Relaxed structures from a DFT study of these cases:
- tricarbonyl(trimethylenemethane)ruthenium adsorbed on a full inhibitor layer of hexanethiol (bound by HexSH → C6H13S* + ½ H2; 5.7 per nm²) on bare Ru(0001)
- the reaction Ru(tmm)(CO)3 → Ru(tmm)(CO)2* + CO* (Ru(tmm)(CO)3 = tricarbonyl(trimethylenemethane)ruthenium) at a full inhibitor layer of hexanethiol (bound by HexSH → C6H13S* + ½ H2; 5.7 per nm²) on bare Ru(0001)
- the reaction [C6H13S]* + Ru(tmm)(CO)3 → [C6H13S]Ru(tmm)(CO)2* + CO (Ru(tmm)(CO)3 = tricarbonyl(trimethylenemethane)ruthenium) at a full inhibitor layer of hexanethiol (bound by HexSH → C6H13S* + ½ H2; 5.7 per nm²) on bare Ru(0001)
- the reaction Ru(tmm)(CO)3 → C7H5O3Ru* + H* (by C-H scission; Ru(tmm)(CO)3 = tricarbonyl(trimethylenemethane)ruthenium) at a full inhibitor layer of hexanethiol (bound by HexSH → C6H13S* + ½ H2; 5.7 per nm²) on bare Ru(0001)
- tricarbonyl(trimethylenemethane)ruthenium adsorbed on a full inhibitor layer of hexanethiol (bound by HexSH → C6H13S* + ½ H2; 5.7 per nm²), less one molecule per cell, on bare Ru(0001)
- the reaction Ru(tmm)(CO)3 → Ru(tmm)(CO)2* + CO* (Ru(tmm)(CO)3 = tricarbonyl(trimethylenemethane)ruthenium) at a full inhibitor layer of hexanethiol (bound by HexSH → C6H13S* + ½ H2; 5.7 per nm²), less one molecule per cell, on bare Ru(0001)
- the reaction Ru(tmm)(CO)3 → C7H5O3Ru* + H* (by C-H scission; Ru(tmm)(CO)3 = tricarbonyl(trimethylenemethane)ruthenium) at a full inhibitor layer of hexanethiol (bound by HexSH → C6H13S* + ½ H2; 5.7 per nm²), less one molecule per cell, on bare Ru(0001)
- the reaction [C6H13S]* + Ru(tmm)(CO)3 → [C6H13S]Ru(tmm)(CO)2* + CO (Ru(tmm)(CO)3 = tricarbonyl(trimethylenemethane)ruthenium) at a full inhibitor layer of hexanethiol (bound by HexSH → C6H13S* + ½ H2; 5.7 per nm²), less one molecule per cell, on bare Ru(0001)

They can include metastable forms and reference structures, such as a clean host or a free molecule. Learned potentials proposed many of the starting structures, and made any amorphous part.

A slab (C61H123O3Ru101S9), relaxed in r2SCAN+rVV10 with the first 50 atoms held:
297
Lattice="13.485 0 0 -6.7425 11.6784 0 0 0 35" pbc="T T F"
Ru 0 1.557 6
Ru 2.697 1.557 6
Ru 5.394 1.557 6
Ru 8.091 1.557 6
Ru 10.788 1.557 6
Ru -1.349 3.893 6
Ru 1.348 3.893 6
Ru 4.045 3.893 6
Ru 6.742 3.893 6
Ru 9.439 3.893 6
Ru -2.697 6.229 6
Ru 0 6.229 6
Ru 2.697 6.229 6
Ru 5.394 6.229 6
Ru 8.091 6.229 6
Ru -4.046 8.564 6
Ru -1.349 8.564 6
Ru 1.348 8.564 6
Ru 4.045 8.564 6
Ru 6.742 8.564 6
Ru -5.394 10.9 6
Ru -2.697 10.9 6
Ru 0 10.9 6
Ru 2.697 10.9 6
Ru 5.394 10.9 6
Ru 1.348 0.779 8.126
Ru 4.045 0.779 8.126
Ru 6.742 0.779 8.126
Ru 9.439 0.779 8.126
Ru 12.136 0.779 8.126
Ru 0 3.114 8.126
Ru 2.697 3.114 8.126
Ru 5.394 3.114 8.126
Ru 8.091 3.114 8.126
Ru 10.788 3.114 8.126
Ru -1.349 5.45 8.126
Ru 1.348 5.45 8.126
Ru 4.045 5.45 8.126
Ru 6.742 5.45 8.126
Ru 9.439 5.45 8.126
Ru -2.697 7.786 8.126
Ru 0 7.786 8.126
Ru 2.697 7.786 8.126
Ru 5.394 7.786 8.126
Ru 8.091 7.786 8.126
Ru -4.046 10.121 8.126
Ru -1.349 10.121 8.126
Ru 1.348 10.121 8.126
Ru 4.045 10.121 8.126
Ru 6.742 10.121 8.126
Ru 0.004 1.555 10.232
Ru 2.685 1.551 10.217
Ru 5.384 1.565 10.223
Ru 8.087 1.554 10.223
Ru 1.33 3.899 10.215
Ru 4.068 3.9 10.237
Ru 6.729 3.873 10.218
Ru 9.429 3.908 10.228
Ru 2.711 6.237 10.239
Ru 5.394 6.234 10.213
Ru -1.353 8.559 10.241
Ru 1.36 8.56 10.23
Ru 6.744 8.57 10.238
Ru -2.693 10.901 10.237
Ru 0.009 10.914 10.223
Ru 2.701 10.907 10.226
Ru 10.794 1.56 10.255
Ru -1.362 3.902 10.269
Ru -2.71 6.225 10.264
Ru 0.002 6.234 10.262
Ru 8.134 6.225 10.26
Ru -4.06 8.577 10.281
Ru 4.03 8.551 10.28
Ru -5.397 10.893 10.258
Ru 5.431 10.89 10.277
Ru 9.472 0.749 12.296
Ru 1.341 0.782 12.277
Ru 4.052 0.797 12.268
Ru 12.113 0.807 12.319
Ru -0.014 3.134 12.317
Ru 2.672 3.128 12.256
Ru 5.377 3.085 12.345
Ru 8.065 3.106 12.272
Ru 10.792 3.108 12.319
Ru 1.365 5.44 12.287
Ru 6.739 5.432 12.329
Ru 4.085 5.455 12.289
Ru -2.694 7.77 12.328
Ru -0.042 7.781 12.305
Ru 5.407 7.792 12.286
Ru 8.101 7.78 12.322
Ru -1.345 10.128 12.286
Ru 1.346 10.139 12.262
Ru 4.037 10.135 12.314
Ru 6.772 0.799 12.433
Ru -1.291 5.405 12.359
Ru -3.958 10.138 12.359
Ru 9.449 5.469 12.618
Ru 2.719 7.792 12.566
Ru 6.771 10.179 12.573
C 3.607 2.354 13.992
S 1.17 8.752 13.986
S 9.296 3.616 14.087
C 6.379 5.499 14.12
S 2.879 6.052 14.093
S 6.579 8.482 14.089
S 4.038 11.66 14.106
C 7.008 0.676 14.254
S -0.231 4.404 14.29
S -2.407 10.713 14.258
S -5.62 11.423 14.307
O 2.652 3.048 14.369
S -2.988 6.681 14.351
Ru 4.944 1.316 14.734
O 6.246 5.633 15.273
O 7.148 0.455 15.42
H -1.51 2.761 15.512
H 4.704 8.44 15.518
H 12.771 0.757 15.57
H 4.784 3.828 15.647
H -2.203 4.393 15.615
H -4.335 8.303 15.575
H -2.088 8.844 15.643
H 9.088 0.47 15.7
C 0.36 0.662 15.725
H 0.808 1.658 15.674
C -1.289 3.813 15.687
H 7.872 4.595 15.687
H 8.485 6.687 15.705
C -4.077 7.26 15.75
C 5.707 8.83 15.689
H 5.645 9.916 15.721
C 10.168 0.465 15.788
C 8.832 4.112 15.809
C 1.475 9.032 15.755
H 2.562 9.016 15.846
H 10.504 1.497 15.868
H 4.461 6.13 15.855
C 3.378 6.201 15.876
C -2.357 9.865 15.905
H 1.142 10.054 15.947
C 5.392 2.99 15.972
H 9.56 4.875 16.048
H 6.431 3.276 16.067
H 2.829 2.014 16.23
H 3.109 7.208 16.181
H -3.403 9.885 16.224
H 1.015 7.008 16.313
H 2.878 4.169 16.395
C 3.718 1.442 16.483
H -0.273 8.127 16.618
H 8.106 2.279 16.734
C 0.812 8.02 16.662
C 2.791 5.169 16.82
H 6.504 7.165 16.785
H 3.7 10.26 16.808
C 8.772 3.118 16.945
C 6.362 8.236 16.919
H -4.98 11.247 16.915
H -1.32 11.51 16.891
H 3.448 0.534 17.015
C -0.616 4.051 17.031
H 1.725 5.343 16.964
H 7.356 8.671 17.046
H -0.481 10.007 16.969
C -1.474 10.442 17.008
C 3.852 11.324 16.992
C -6.015 11.589 16.998
C 4.803 2.226 17.084
H 9.762 2.716 17.141
H 0.343 3.522 17.074
H -0.391 5.12 17.127
H -3.001 5.981 17.115
C -3.322 7.026 17.058
H -2.386 7.59 17.06
H 6.873 10.68 17.061
H 4.917 11.457 17.195
H 7.27 4.226 18.031
H 4.577 4.973 17.998
H 4.514 8.103 18.006
H 1.978 11.585 18.035
H 11.706 2.568 18.076
H 2.412 8.094 18.088
C 1.325 8.24 18.079
C 9.792 0.057 18.228
C -1.495 3.62 18.206
C 8.3 3.878 18.186
H 11.053 4.187 18.183
C 3.522 5.228 18.16
C 5.531 8.475 18.174
C 0.574 0.673 18.307
H 1.234 1.549 18.309
C 5.29 2.05 18.326
H 8.903 4.785 18.294
H 8.42 6.822 18.302
C -4.113 7.359 18.316
H -4.37 8.425 18.324
H -0.449 1.053 18.406
H 9.913 1.129 18.395
H 1.173 9.292 18.353
H 5.429 9.548 18.354
C -2.08 10.21 18.39
H 3.507 6.254 18.549
H -2.409 9.176 18.491
H -2.988 10.82 18.475
H 6.154 2.584 18.681
H 2.955 3.269 18.83
H 0.868 6.298 18.865
H 4.777 1.401 19.028
C 0.702 7.346 19.134
H -0.386 7.488 19.144
C 2.944 4.295 19.215
H 6.217 6.735 19.248
H -0.581 11.446 19.335
H 7.853 2.145 19.405
H 1.897 4.552 19.407
C 6.111 7.816 19.418
H 3.358 9.925 19.369
H 7.027 10.542 19.435
H -4.809 11.128 19.449
C 8.405 3.087 19.481
C 3.456 11.007 19.503
C -5.854 11.456 19.502
H 9.448 2.804 19.636
H 0.097 3.239 19.607
C -0.846 3.795 19.575
H -3.141 5.937 19.615
C -3.357 7.013 19.596
H -2.377 7.506 19.595
H 7.119 8.201 19.587
C -1.15 10.537 19.554
H -0.589 4.85 19.72
H -0.418 9.733 19.672
H 4.521 11.194 19.7
H 4.787 4.184 20.29
H 11.442 2.298 20.544
H 6.894 4.228 20.492
C 3.729 4.354 20.518
H 2.364 7.504 20.468
C 1.276 7.616 20.517
H 4.253 7.706 20.47
H 1.582 11.225 20.525
C -1.738 3.337 20.724
C 7.918 3.883 20.682
H 10.824 3.927 20.718
C 5.272 8.055 20.664
C 2.64 11.442 20.714
H 9.45 0.849 20.822
H 8.525 4.79 20.775
H -4.349 8.471 20.824
H 1.098 8.664 20.783
H 5.19 9.132 20.841
H -2.597 11.559 20.768
C 0.636 0.435 20.85
H -0.413 0.749 20.904
H 1.232 1.35 20.922
H 3.662 5.366 20.937
H 8.42 6.88 20.884
C -4.105 7.402 20.863
C -1.912 10.707 20.863
H -2.549 9.829 21.02
H 3.387 2.319 21.163
H 0.994 5.661 21.4
C 3.266 3.336 21.548
C 0.727 6.701 21.599
H -0.363 6.758 21.645
H 2.209 3.473 21.794
H 5.941 6.298 21.75
H 6.366 0.112 21.943
H 7.345 2.206 21.928
C 5.811 7.372 21.913
C 7.963 3.105 21.989
H 2.996 9.691 21.953
H 7.094 10.282 21.974
C 3.08 10.779 22.012
H -4.737 10.895 22.011
C -5.789 11.194 22.022
H -0.155 2.881 22.138
C -1.088 3.446 22.096
C -3.329 7.096 22.135
C -1.007 10.907 22.069
H 8.983 2.788 22.224
H -3.063 6.036 22.187
H -2.4 7.671 22.177
H 6.781 7.782 22.202
H -0.343 10.049 22.209
H 4.124 11.016 22.238
H -0.859 4.484 22.342
H 3.835 3.411 22.477
H 1.118 6.962 22.585
H 7.6 3.705 22.826
H 5.132 7.501 22.759
H -1.747 3.058 22.877
H 2.473 11.117 22.855
H -3.909 7.339 23.027
H -1.582 11.036 22.988
H -5.989 11.676 22.98

A slab (C54H117Ru100S9), relaxed in r2SCAN+rVV10 with the first 50 atoms held:
280
Lattice="13.485 0 0 -6.7425 11.6784 0 0 0 30" pbc="T T F"
Ru 0 1.557 6
Ru 2.697 1.557 6
Ru 5.394 1.557 6
Ru 8.091 1.557 6
Ru 10.788 1.557 6
Ru -1.349 3.893 6
Ru 1.348 3.893 6
Ru 4.045 3.893 6
Ru 6.742 3.893 6
Ru 9.439 3.893 6
Ru -2.697 6.229 6
Ru 0 6.229 6
Ru 2.697 6.229 6
Ru 5.394 6.229 6
Ru 8.091 6.229 6
Ru -4.046 8.564 6
Ru -1.349 8.564 6
Ru 1.348 8.564 6
Ru 4.045 8.564 6
Ru 6.742 8.564 6
Ru -5.394 10.9 6
Ru -2.697 10.9 6
Ru 0 10.9 6
Ru 2.697 10.9 6
Ru 5.394 10.9 6
Ru 1.348 0.779 8.126
Ru 4.045 0.779 8.126
Ru 6.742 0.779 8.126
Ru 9.439 0.779 8.126
Ru 12.136 0.779 8.126
Ru 0 3.114 8.126
Ru 2.697 3.114 8.126
Ru 5.394 3.114 8.126
Ru 8.091 3.114 8.126
Ru 10.788 3.114 8.126
Ru -1.349 5.45 8.126
Ru 1.348 5.45 8.126
Ru 4.045 5.45 8.126
Ru 6.742 5.45 8.126
Ru 9.439 5.45 8.126
Ru -2.697 7.786 8.126
Ru 0 7.786 8.126
Ru 2.697 7.786 8.126
Ru 5.394 7.786 8.126
Ru 8.091 7.786 8.126
Ru -4.046 10.121 8.126
Ru -1.349 10.121 8.126
Ru 1.348 10.121 8.126
Ru 4.045 10.121 8.126
Ru 6.742 10.121 8.126
Ru 5.392 1.558 10.239
Ru 8.074 1.559 10.207
Ru 1.35 3.884 10.249
Ru 4.049 3.891 10.24
Ru 6.744 3.902 10.241
Ru 9.431 3.908 10.231
Ru -2.706 6.228 10.246
Ru 2.706 6.24 10.236
Ru 5.398 6.229 10.223
Ru -1.346 8.557 10.223
Ru 1.365 8.555 10.225
Ru 6.734 8.583 10.24
Ru -2.698 10.906 10.217
Ru 0.005 10.913 10.23
Ru 2.704 10.901 10.23
Ru -0.001 1.551 10.253
Ru 2.695 1.567 10.252
Ru 10.785 1.574 10.256
Ru -1.362 3.904 10.277
Ru 0 6.226 10.258
Ru 8.115 6.22 10.278
Ru -4.067 8.573 10.26
Ru 4.019 8.552 10.286
Ru -5.405 10.908 10.264
Ru 5.426 10.895 10.289
Ru 1.335 0.819 12.327
Ru 4.069 0.83 12.331
Ru 6.772 0.813 12.269
Ru 9.436 0.763 12.267
Ru 12.093 0.832 12.32
Ru 2.722 3.088 12.289
Ru 5.378 3.112 12.284
Ru 8.02 3.088 12.306
Ru 10.777 3.125 12.31
Ru 1.354 5.423 12.296
Ru 4.132 5.412 12.292
Ru 6.72 5.426 12.279
Ru -2.685 7.77 12.288
Ru -0.033 7.789 12.297
Ru 5.406 7.783 12.283
Ru 8.095 7.797 12.311
Ru -4.015 10.118 12.308
Ru -1.325 10.119 12.268
Ru 1.33 10.158 12.286
Ru 4.01 10.16 12.328
Ru -0.01 3.131 12.351
Ru -1.308 5.404 12.362
Ru 9.421 5.525 12.597
Ru 2.736 7.78 12.587
Ru 6.748 10.158 12.609
S 2.874 5.95 14.045
S 1.151 8.73 14.003
S -2.559 10.914 13.976
S 10.646 0.024 14.139
S 9.007 3.836 14.168
S 6.459 8.44 14.163
S -0.386 4.362 14.344
S -3.011 6.816 14.342
S -5.735 11.476 14.353
H 7.123 4.98 15.159
H 1.763 11.606 15.216
H 4.385 8.609 15.327
H -4.016 8.819 15.301
H 4.77 1.5 15.392
H 9.262 1.51 15.412
C 9.432 0.434 15.493
H 11.608 2.782 15.463
H -2.466 4.453 15.524
H 12.583 0.714 15.603
C -1.588 3.819 15.649
C 8.062 4.594 15.571
H 8.494 7.397 15.635
C -3.969 7.775 15.62
C 5.401 8.881 15.626
H 0.565 1.707 15.709
H 4.588 5.66 15.67
H 5.447 9.968 15.704
C 0.178 0.685 15.756
C 3.521 5.868 15.776
C 1.115 9.072 15.804
C -2.404 11.12 15.796
H 8.678 5.435 15.889
H 0.453 9.94 15.883
H 2.129 9.389 16.062
H -3.439 11.073 16.148
H 6.085 0.65 16.181
C 4.994 0.762 16.173
H 3.012 3.826 16.235
H 3.396 6.869 16.195
H -1.87 10.239 16.161
H -0.33 7.57 16.338
H 7.126 2.872 16.477
H 1.726 4.974 16.548
C 2.808 4.831 16.624
H 1.327 7.101 16.645
C 7.859 3.646 16.732
H 5.883 7.108 16.748
C 0.636 7.946 16.693
H 3.546 10.673 16.841
C 9.947 0.034 16.858
H 8.805 3.133 16.936
C 5.861 8.195 16.891
C -1.01 4.014 17.041
C -3.275 7.588 16.963
H -2.317 8.12 16.962
H 6.927 10.626 17.013
C -6.172 11.648 17.041
H 10.83 0.635 17.101
H -0.667 5.051 17.149
H -3.022 6.526 17.092
H 6.891 8.493 17.106
H -5.082 11.545 17.077
H -0.128 3.379 17.182
H 3.404 1.434 17.441
C 4.489 1.275 17.518
H 4.924 2.263 17.715
H 1.286 11.25 17.72
H 6.475 4.901 17.819
H 3.932 8.301 17.864
C 8.898 0.198 17.953
H 8.531 1.228 17.966
H 11.026 2.702 17.956
C 7.441 4.408 17.987
H 10.587 4.395 18.007
C -2.049 3.707 18.121
C 3.254 4.963 18.079
H 8.424 7.489 18.148
C 0.544 8.469 18.126
C 4.981 8.546 18.086
H -4.375 9.101 18.053
H 4.317 4.704 18.164
H 8.163 5.219 18.158
C -4.113 8.038 18.154
H -0.23 9.249 18.177
H 5.007 9.631 18.242
C 0.117 0.632 18.336
H 12.524 0.832 18.307
H 0.605 1.609 18.443
H 3.182 6.021 18.371
H 1.488 8.971 18.379
H -2.399 11.037 18.502
C 4.776 0.351 18.695
H 5.859 0.2 18.784
H 2.562 3.072 18.854
H 1.388 4.369 18.973
H -0.698 6.926 18.971
H 6.635 2.748 19.109
C 2.455 4.139 19.078
H 1.025 6.627 19.127
C 7.378 3.545 19.238
H 5.362 6.757 19.22
C 0.262 7.414 19.181
H 3.086 10.486 19.309
C 2.694 11.51 19.329
H 8.343 3.041 19.367
C 5.41 7.843 19.365
H 6.734 10.451 19.414
C -1.516 3.796 19.547
C -3.422 7.803 19.493
H -2.505 8.403 19.545
C -6.305 11.445 19.549
H 10.296 0.475 19.561
H -3.102 6.753 19.552
H 6.462 8.076 19.564
H -5.221 11.277 19.596
H -0.704 3.072 19.676
H -1.07 4.784 19.714
H 3.144 1.046 19.897
C 4.222 0.881 20.01
H 4.654 1.868 20.213
H 0.845 10.918 20.234
H 7.948 0.944 20.413
H 10.405 2.583 20.382
H 6.093 4.838 20.372
H 3.518 8.024 20.372
C 1.657 11.625 20.438
C 7.063 4.344 20.495
H 10.113 4.304 20.508
C 2.893 4.414 20.512
C 10.895 3.54 20.599
H 3.963 4.195 20.609
H 7.797 5.154 20.596
H 8.263 7.518 20.624
C 0.245 8.003 20.587
C 4.576 8.234 20.578
H -0.5 8.808 20.632
H -4.639 9.167 20.623
H 2.789 5.489 20.709
C -4.311 8.123 20.688
H 4.645 9.32 20.721
H 12.352 0.483 20.825
H 1.213 8.481 20.784
C -0.044 0.356 20.867
H 0.373 1.362 20.983
H -2.716 10.647 21.006
C -2.267 11.628 21.186
H -1.196 11.477 21.345
H 2.286 2.55 21.435
H 1.041 3.799 21.458
H -1.024 6.507 21.489
C 2.116 3.623 21.553
H 6.325 2.687 21.688
H 0.699 6.173 21.656
C -0.05 6.969 21.661
C 7.058 3.496 21.758
H 4.887 6.439 21.755
C 2.239 11.357 21.819
H 8.037 3.036 21.923
C 5.007 7.52 21.851
H 2.672 10.355 21.876
C 11.431 3.519 22.024
C -3.636 7.874 22.028
H 6.663 10.173 21.98
H 4.053 0.343 22.114
H 9.778 0.393 22.051
H -3.372 6.818 22.143
H 6.061 7.715 22.069
H -2.713 8.453 22.122
C -6.411 11.182 22.071
H -1.312 2.727 22.151
H -5.325 11.088 22.158
H -1.57 4.464 22.28
H 2.411 3.896 22.569
H 6.814 4.09 22.642
H 1.481 11.438 22.601
H -0.064 7.41 22.66
H 4.423 7.846 22.715
H 10.634 3.347 22.75
H -4.287 8.146 22.862
H 6.7 11.612 23.003

A slab (C61H123O3Ru101S9), relaxed in r2SCAN+rVV10 with the first 50 atoms held:
297
Lattice="13.485 0 0 -6.7425 11.6784 0 0 0 35" pbc="T T F"
Ru 0 1.557 6
Ru 2.697 1.557 6
Ru 5.394 1.557 6
Ru 8.091 1.557 6
Ru 10.788 1.557 6
Ru -1.349 3.893 6
Ru 1.348 3.893 6
Ru 4.045 3.893 6
Ru 6.742 3.893 6
Ru 9.439 3.893 6
Ru -2.697 6.229 6
Ru 0 6.229 6
Ru 2.697 6.229 6
Ru 5.394 6.229 6
Ru 8.091 6.229 6
Ru -4.046 8.564 6
Ru -1.349 8.564 6
Ru 1.348 8.564 6
Ru 4.045 8.564 6
Ru 6.742 8.564 6
Ru -5.394 10.9 6
Ru -2.697 10.9 6
Ru 0 10.9 6
Ru 2.697 10.9 6
Ru 5.394 10.9 6
Ru 1.348 0.779 8.126
Ru 4.045 0.779 8.126
Ru 6.742 0.779 8.126
Ru 9.439 0.779 8.126
Ru 12.136 0.779 8.126
Ru 0 3.114 8.126
Ru 2.697 3.114 8.126
Ru 5.394 3.114 8.126
Ru 8.091 3.114 8.126
Ru 10.788 3.114 8.126
Ru -1.349 5.45 8.126
Ru 1.348 5.45 8.126
Ru 4.045 5.45 8.126
Ru 6.742 5.45 8.126
Ru 9.439 5.45 8.126
Ru -2.697 7.786 8.126
Ru 0 7.786 8.126
Ru 2.697 7.786 8.126
Ru 5.394 7.786 8.126
Ru 8.091 7.786 8.126
Ru -4.046 10.121 8.126
Ru -1.349 10.121 8.126
Ru 1.348 10.121 8.126
Ru 4.045 10.121 8.126
Ru 6.742 10.121 8.126
Ru 8.1 1.538 10.218
Ru 10.791 1.542 10.202
Ru -0.005 1.567 10.233
Ru 5.393 1.57 10.246
Ru -1.351 3.896 10.235
Ru 1.356 3.854 10.201
Ru 6.734 3.886 10.233
Ru -2.697 6.232 10.236
Ru -0.001 6.235 10.179
Ru 2.71 6.232 10.212
Ru 5.394 6.232 10.237
Ru -1.334 8.548 10.238
Ru 4.04 8.559 10.22
Ru -0.006 10.897 10.226
Ru 2.694 10.899 10.232
Ru 5.417 10.891 10.243
Ru 2.7 1.586 10.274
Ru 4.035 3.881 10.266
Ru 9.454 3.892 10.26
Ru 8.093 6.244 10.263
Ru -4.054 8.546 10.253
Ru 1.32 8.553 10.264
Ru 6.763 8.566 10.262
Ru -5.381 10.888 10.257
Ru -2.713 10.879 10.259
Ru 1.329 5.451 12.204
Ru 6.725 0.741 12.286
Ru 1.341 0.786 12.31
Ru 4.086 0.762 12.299
Ru 9.417 0.766 12.297
Ru 12.162 0.754 12.295
Ru 0.054 3.129 12.299
Ru 5.349 3.146 12.338
Ru 8.048 3.051 12.28
Ru -1.371 5.435 12.343
Ru 6.733 5.391 12.308
Ru 4.055 5.485 12.297
Ru -2.729 7.795 12.312
Ru 5.44 7.793 12.286
Ru -4.077 10.137 12.345
Ru -1.324 10.101 12.291
Ru 1.38 10.139 12.321
Ru 4.065 10.107 12.287
Ru 6.751 10.145 12.322
Ru 10.823 3.11 12.403
Ru 9.402 5.385 12.398
Ru 2.662 7.85 12.383
Ru -0.062 7.764 12.457
Ru 2.705 3.111 12.698
Ru 8.074 7.806 12.672
C -2.406 4.603 13.838
C 2.386 6.363 13.802
S 10.784 1.444 13.992
S 7.951 4.487 14.066
S 2.763 9.53 14.105
S -1.283 11.587 14.082
S -5.189 11.146 14.195
S 1.002 3.738 14.297
O 3.486 6.057 14.31
S -3.751 7.463 14.318
S 6.4 7.491 14.339
S 4.304 2.87 14.407
Ru 0.506 6.13 14.519
C -0.188 7.964 14.53
O -2.605 4.598 15.015
H 7.487 0.189 15.299
O -0.475 8.809 15.317
H 6.442 1.612 15.423
C 6.475 0.523 15.513
H 2.646 1.145 15.547
H 0.525 1.712 15.468
H 4.949 4.951 15.502
H -2.559 9.052 15.644
H 5.489 9.368 15.575
C 2.456 0.086 15.723
C 0.456 2.762 15.745
H -4.304 9.351 15.692
H -3.328 11.25 15.69
C 10.526 1.72 15.777
H -0.6 3.033 15.806
C 4.332 4.1 15.781
C 7.871 4.964 15.838
H 8.352 5.944 15.831
C -3.539 8.588 15.757
C 6.308 8.671 15.759
H 7.233 9.245 15.756
H 9.449 1.596 15.91
H 10.76 2.774 15.918
H 3.313 4.461 15.893
H 1.321 9.841 15.941
C 2.39 10.039 15.857
H 2.545 11.117 15.851
H 6.804 5.101 16.016
H -1.498 6.62 16.212
H 1.593 7.8 16.232
C -0.665 5.932 16.33
C 1.484 6.733 16.345
H -1.048 4.933 16.525
H 2.456 6.274 16.54
H 4.454 11.469 16.473
H 12.373 1.058 16.643
C 11.309 0.842 16.728
H 9.575 4.036 16.736
H 3.35 8.313 16.717
C 5.939 0.031 16.837
H 8.118 3.043 16.804
H -3.291 6.744 16.842
H -0.838 10.615 16.84
H 4.913 0.384 16.95
C 8.499 4.067 16.883
C 1.189 3.157 17.015
H 5.875 3.21 16.993
H 1.433 4.22 16.963
H 6.808 6.975 16.967
C -3.644 7.763 17.036
C 6.149 7.844 17.035
C 3.155 9.352 16.978
C -5.02 11.489 17.024
H 0.779 0.36 17.06
H 2.14 2.624 17.075
C 4.804 3.426 17.053
H 5.136 7.433 17.088
H 4.129 9.814 17.133
H -5.293 10.434 17.078
H 4.31 2.455 17.166
C 0.387 6.373 17.273
H 8.79 7.665 17.318
H 7.806 0.224 17.887
H -1.792 8.409 17.911
C 6.761 0.521 18.022
C 10.82 1.14 18.143
H 6.756 1.616 18.057
H 1.336 9.021 18.086
H 9.728 1.042 18.171
H 2.903 1.18 18.226
H -0.533 3.563 18.214
H 5.065 5.222 18.231
C -2.846 8.323 18.206
H -3.259 11.216 18.214
C 2.571 0.137 18.254
H 0.023 1.906 18.345
C 0.368 2.941 18.282
C 4.513 4.275 18.288
H 3.451 4.549 18.294
C 8.204 4.631 18.271
H 8.53 5.675 18.3
C 6.495 8.579 18.326
H 7.523 8.949 18.256
C 2.344 9.41 18.274
H 11.022 2.194 18.357
H 7.123 4.646 18.441
H 5.871 9.471 18.45
H -3.191 9.332 18.454
C 0.388 6.318 18.605
H 2.221 10.454 18.58
H 3.075 7.582 19.139
H 4.373 10.925 19.121
H 12.507 0.299 19.203
H -0.479 5.961 19.154
H -2.649 6.42 19.178
H 1.264 6.584 19.187
C 11.413 0.29 19.255
H 9.973 3.93 19.279
H -0.526 10.555 19.301
C -0.513 11.653 19.34
H 8.62 2.818 19.371
C 8.884 3.882 19.409
H 7.008 6.797 19.417
C -2.954 7.441 19.442
C 2.96 8.635 19.428
H 5.188 0.288 19.454
H 1.505 4.322 19.453
H 4.295 2.604 19.615
C 1.113 3.307 19.558
H 5.913 3.258 19.576
C 4.854 3.547 19.581
C 6.393 7.692 19.563
H 3.972 8.999 19.634
H -5.304 10.543 19.573
C -4.878 11.55 19.579
H 1.018 0.556 19.69
H 1.981 2.651 19.693
H 5.365 7.332 19.679
H -4.006 7.372 19.75
H -1.09 8.1 20.257
H 8.062 0.114 20.432
H 1.096 8.448 20.476
C 7.021 0.427 20.557
H 9.864 0.79 20.648
C 10.957 0.774 20.625
H 7.035 1.523 20.596
H -0.691 3.809 20.601
C -2.113 7.935 20.611
H 3.287 0.995 20.737
C 2.127 8.741 20.7
H 7.884 8.698 20.733
H -3.158 10.952 20.712
C 2.786 0.02 20.782
H 11.265 1.815 20.753
C 0.229 3.242 20.795
C 4.556 4.356 20.835
C 8.515 4.457 20.77
H 3.505 4.663 20.817
H 5.144 5.28 20.815
H 8.803 5.513 20.792
C 6.833 8.401 20.838
H 7.425 4.44 20.881
H -2.486 8.912 20.939
H 6.268 9.334 20.943
H -0.086 2.206 20.964
H 2.083 9.792 21.008
H -1.703 5.994 21.484
H 2.746 6.845 21.55
H 4.383 10.577 21.7
C -2.101 6.968 21.786
C 2.67 7.897 21.842
H -0.302 10.461 21.844
C 4.736 11.609 21.777
H 5.829 11.582 21.784
C 9.161 3.731 21.941
H 10.252 3.772 21.874
H 1.167 4.838 21.919
C -0.269 11.554 21.866
H 5.458 0.234 22.046
H 8.871 2.678 21.962
C 0.907 3.783 22.046
H 7.279 6.649 22.039
C 4.845 3.589 22.118
C 6.675 7.557 22.095
H 3.67 8.228 22.131
C -4.672 11.562 22.118
H 1.32 0.669 22.242
H 4.246 2.675 22.171
H 5.896 3.29 22.174
H -3.11 6.804 22.175
H 5.637 7.249 22.237
H -5.184 10.6 22.196
H 1.83 3.239 22.26
H -1.483 7.338 22.608
H 7.089 0.175 22.717
H 11.149 0.322 22.742
H 2.033 7.954 22.727
H 0.261 3.703 22.922
H 8.871 4.177 22.895
H 4.62 4.186 23.004
H 6.983 8.108 22.987
H -3.974 11.637 22.955
